CsInI4 (Cmmm)

CsInI4 was built from CsScI4 (Cmmm; itself a randomly generated crystal) by replacing Sc by In.

How was it computed?
The geometry is from r2SCAN (VASP, 450 eV cutoff) under symmetry constraints. Single-point runs followed with TPSS (VASP). Values from PBEsol (VASP) and the machine-learned potential PET-MAD-S 1.6 follow a separate relaxation.

Computing times, on virtual CPUs of a shared Intel Xeon server
Method | k-points | One run
r2SCAN (VASP) | 3×3×6 | 3.4 min on 1 CPU
PBEsol (VASP) | 3×3×6 | 92 s on 1 CPU
TPSS (VASP) | 3×3×6 | 3.1 min on 1 CPU
PET-MAD-S 1.6 | n/a | under 1 s on 1 CPU
One run is the wall time to compute the 6-atom cell from scratch, at fixed geometry with those k-points, plus any analysis of its bands, orbitals and charges, which differs between methods.

A machine-learned potential finds that this structure, once disturbed, distorts and gains at least 122 meV per atom. Spin-orbit coupling is left out of the properties listed below, though the crystal holds I. The formation energy's elemental references include the I2 molecule.

Where are the atoms?
Orthorhombic, Cmmm (No. 65), with a = 11.649 Å, b = 11.837 Å, c = 4.515 Å
In 2b (0, 1/2, 0)
I 4g (0.2575, 0, 0), 4j (0, 0.3279, 1/2)
Cs 2d (0, 0, 1/2)

In has 6 I at 2.82 to 3.04 Å.

What is known of its stability?
At 0 K, PET-MAD-S 1.6 finds almost no stiffness against one strain.

What does the calculation predict?
Property | Method and value
Band gap (eV) | r2SCAN gives 1.45, PBEsol gives 1.07, TPSS gives 1.28
Formation energy (eV/atom) | r2SCAN gives −1.085, PBEsol gives −0.956, PET-MAD-S 1.6 gives −1.097
Volume per atom (Å³) | r2SCAN gives 51.88, PBEsol gives 49.83, PET-MAD-S 1.6 gives 51.22
Harmonic-mean electron mass (m_e) | r2SCAN gives 0.409, PBEsol gives 0.348
Harmonic-mean hole mass (m_e) | r2SCAN gives 2.35, PBEsol gives 2.27

In r2SCAN the gap is direct; the valence edge is mainly I p; the conduction edge is mainly In s and I p.